Relaxed structures: Cu(111) on BeO(10−10) (wurtzite structure)

The metal film is strained to fit the substrate, and the learned potential PET-MAD placed it. DFT then relaxed the substrate's upper half and the film's two nearest planes, with the rest of the film rigid.

The substrate's slab alone (40 Be and 40 O atoms), relaxed in r2SCAN+rVV10:
80
Lattice="-5.3734 4.3624 0 -2.6867 -8.7249 0 0 0 27.0292" pbc="T T F"
O -2.688 -6.672 5.5
O -5.374 -2.309 5.5
O -2.688 -2.309 5.5
O -5.374 2.053 5.5
O -2.688 2.053 5.5
Be -5.374 -5.204 5.75
Be -2.687 -5.204 5.75
Be -5.374 -0.842 5.75
Be -2.687 -0.842 5.75
Be -5.374 3.52 5.75
Be -4.031 -7.23 6.079
Be -6.717 -2.868 6.079
Be -4.031 -2.868 6.079
Be -1.344 -2.868 6.079
Be -4.031 1.495 6.079
O -6.718 -4.514 6.15
O -4.031 -4.514 6.15
O -6.718 -0.152 6.15
O -4.031 -0.152 6.15
O -1.344 -0.152 6.15
O -4.03 -7.072 7.819
Be -6.717 -4.317 7.84
Be -4.03 -4.317 7.84
Be -1.344 -4.317 7.84
O -6.717 -2.709 7.819
O -4.03 -2.709 7.819
O -1.343 -2.709 7.819
Be -4.03 0.046 7.84
Be -1.344 0.046 7.84
O -4.03 1.653 7.819
Be -5.373 -6.539 8.544
Be -2.687 -6.539 8.544
O -5.373 -4.891 8.544
O -2.687 -4.891 8.544
Be -5.373 -2.176 8.544
Be -2.687 -2.176 8.544
O -5.373 -0.529 8.544
O -2.687 -0.529 8.544
Be -5.373 2.186 8.544
O -5.373 3.834 8.544
Be -2.689 -8.721 10.136
O -2.689 -7.074 10.136
Be -5.376 -4.358 10.136
Be -2.689 -4.358 10.136
O -5.376 -2.712 10.136
O -2.689 -2.712 10.136
Be -5.376 0.004 10.136
Be -2.689 0.004 10.136
O -5.376 1.651 10.136
O -2.689 1.651 10.136
Be -4.033 -6.5 10.828
O -6.719 -4.894 10.846
O -4.033 -4.894 10.846
Be -6.719 -2.138 10.828
Be -4.033 -2.138 10.828
Be -1.346 -2.138 10.828
O -6.719 -0.531 10.846
O -4.033 -0.531 10.846
O -1.346 -0.531 10.846
Be -4.033 2.225 10.828
O -4.034 -6.698 12.523
O -6.72 -2.336 12.523
O -4.034 -2.336 12.523
O -1.347 -2.336 12.523
O -4.034 2.026 12.523
Be -6.72 -5.054 12.6
Be -4.034 -5.054 12.6
Be -6.72 -0.692 12.6
Be -4.034 -0.692 12.6
Be -1.347 -0.692 12.6
Be -2.69 -7.39 12.916
Be -5.377 -3.027 12.916
Be -2.69 -3.027 12.916
Be -5.377 1.335 12.916
Be -2.69 1.335 12.916
O -5.377 -4.493 13.167
O -2.69 -4.493 13.167
O -5.377 -0.131 13.167
O -2.69 -0.131 13.167
O -5.377 4.232 13.167

The strained film alone (40 Cu atoms), relaxed in r2SCAN+rVV10:
40
Lattice="-5.3734 4.3624 0 -2.6867 -8.7249 0 0 0 27.0292" pbc="T T F"
Cu -3.021 -7.647 15.476
Cu -3.559 -5.03 15.476
Cu -5.977 -4.157 15.476
Cu -1.678 -3.285 15.476
Cu -4.096 -2.412 15.476
Cu -6.514 -1.54 15.476
Cu -2.215 -0.667 15.476
Cu -4.633 0.205 15.476
Cu -2.753 1.95 15.476
Cu -5.171 2.823 15.476
Cu -3.956 -6.475 17.462
Cu -6.374 -5.603 17.462
Cu -2.075 -4.73 17.462
Cu -4.493 -3.858 17.462
Cu -6.912 -2.985 17.462
Cu -2.613 -2.113 17.462
Cu -5.031 -1.24 17.462
Cu -0.732 -0.368 17.462
Cu -3.15 0.505 17.462
Cu -5.568 1.377 17.462
Cu -2.476 -6.175 19.467
Cu -4.894 -5.302 19.467
Cu -7.312 -4.43 19.467
Cu -3.013 -3.557 19.467
Cu -5.431 -2.685 19.467
Cu -1.133 -1.812 19.467
Cu -3.551 -0.94 19.467
Cu -5.969 -0.067 19.467
Cu -1.67 0.805 19.467
Cu -4.088 1.678 19.467
Cu -2.924 -7.629 21.523
Cu -3.461 -5.011 21.523
Cu -5.879 -4.139 21.523
Cu -1.58 -3.266 21.523
Cu -3.998 -2.394 21.523
Cu -6.416 -1.521 21.523
Cu -2.118 -0.649 21.523
Cu -4.536 0.224 21.523
Cu -2.655 1.969 21.523
Cu -5.073 2.841 21.523
